Relaxed structures from a DFT study of gaseous GaMe2(NSi2H6); name: (disilylamido)dimethylgallium

They can include metastable forms and fragments. An ion may have rearranged or come apart. Learned potentials proposed many of the starting structures.

The neutral form of GaMe2(NSi2H6) (2 C, 1 Ga, 12 H, 1 N and 2 Si atoms, singlet), relaxed in ωB97X-D3(BJ):
18
pbc="F F F"
Ga -0.604 -0.655 0.402
C 0.113 -2.209 1.353
H 0.773 -1.892 2.176
H -0.692 -2.831 1.77
H 0.721 -2.83 0.676
C -2.483 -0.17 0.117
H -2.71 0.786 0.616
H -2.691 -0.029 -0.956
H -3.171 -0.934 0.507
Si -0.031 1.931 -1.161
N 0.602 0.552 -0.344
Si 2.308 0.35 -0.251
H -0.902 2.75 -0.274
H 1.099 2.783 -1.624
H -0.846 1.552 -2.349
H 2.96 1.465 0.493
H 2.932 0.303 -1.603
H 2.622 -0.921 0.451

The cation of GaMe2(NSi2H6) (2 C, 1 Ga, 12 H, 1 N and 2 Si atoms, charge +1, doublet), relaxed in ωB97X-D3(BJ):
18
pbc="F F F"
Ga -0.467 1.051 -0.133
C -0.952 1.686 1.629
H -1.664 0.992 2.102
H -1.409 2.684 1.576
H -0.057 1.74 2.269
C -0.436 1.451 -2.025
H -1.024 0.701 -2.578
H -0.856 2.447 -2.225
H 0.597 1.417 -2.404
Si -0.546 -2.189 -0.526
N 0.337 -0.768 0.097
Si 1.917 -0.911 0.918
H -1.973 -1.8 -0.581
H -0.276 -3.328 0.375
H 0.038 -2.366 -1.878
H 2.588 0.397 0.756
H 1.528 -1.171 2.325
H 2.653 -2.034 0.302

The anion of GaMe2(NSi2H6) (2 C, 1 Ga, 12 H, 1 N and 2 Si atoms, charge -1, doublet), relaxed in ωB97X-D3(BJ):
18
pbc="F F F"
Ga -0.551 -1.026 -0.48
C 0.178 -2.218 0.989
H 0.17 -1.678 1.954
H -0.459 -3.114 1.093
H 1.209 -2.558 0.797
C -2.411 -0.336 -0.062
H -2.409 0.197 0.907
H -2.799 0.354 -0.83
H -3.115 -1.184 0.015
Si 2.228 0.365 -0.016
N 0.629 0.587 -0.499
Si -0.083 2.044 -0.954
H 2.87 -0.829 -0.651
H 3.092 1.542 -0.37
H 2.419 0.173 1.459
H -0.92 1.927 -2.188
H 0.94 3.106 -1.242
H -0.99 2.65 0.077

The neutral form of GaMe(NSi2H6) (1 C, 1 Ga, 9 H, 1 N and 2 Si atoms, doublet), relaxed in ωB97X-D3(BJ):
14
pbc="F F F"
Ga -0.813 -1.173 0.886
C -1.276 -2.228 -0.744
H -0.34 -2.57 -1.215
H -1.802 -1.567 -1.453
H -1.907 -3.097 -0.517
Si 0.592 0.778 -1.094
N 0.174 0.388 0.538
Si 0.685 1.449 1.8
H 1.379 -0.311 -1.737
H 1.41 2.022 -1.102
H -0.616 1.003 -1.936
H 0.138 2.822 1.618
H 2.169 1.569 1.856
H 0.205 0.915 3.103

The cation of GaMe(NSi2H6) (1 C, 1 Ga, 9 H, 1 N and 2 Si atoms, charge +1, singlet), relaxed in ωB97X-D3(BJ):
14
pbc="F F F"
Ga -0.466 -0.915 -0.128
C -1.326 -2.596 -0.361
H -0.566 -3.371 -0.538
H -2.008 -2.535 -1.223
H -1.897 -2.833 0.549
Si 1.141 1.32 -1.323
N 0.326 0.633 0.089
Si 0.233 1.368 1.696
H 0.91 0.298 -2.386
H 2.583 1.467 -1.036
H 0.509 2.607 -1.677
H -0.48 2.659 1.606
H 1.596 1.522 2.246
H -0.554 0.376 2.485

The anion of GaMe(NSi2H6) (1 C, 1 Ga, 9 H, 1 N and 2 Si atoms, charge -1, singlet), relaxed in ωB97X-D3(BJ):
14
pbc="F F F"
Ga -0.02 0.563 -1.826
C -1.608 -0.788 -1.768
H -2.049 -0.859 -2.779
H -1.294 -1.805 -1.463
H -2.408 -0.469 -1.072
Si 1.845 1.387 0.557
N 0.529 0.405 0.155
Si -0.274 -0.631 1.217
H 3.103 1.073 -0.195
H 1.612 2.849 0.331
H 2.216 1.266 2.01
H -0.214 -2.079 0.836
H 0.295 -0.58 2.609
H -1.732 -0.331 1.39
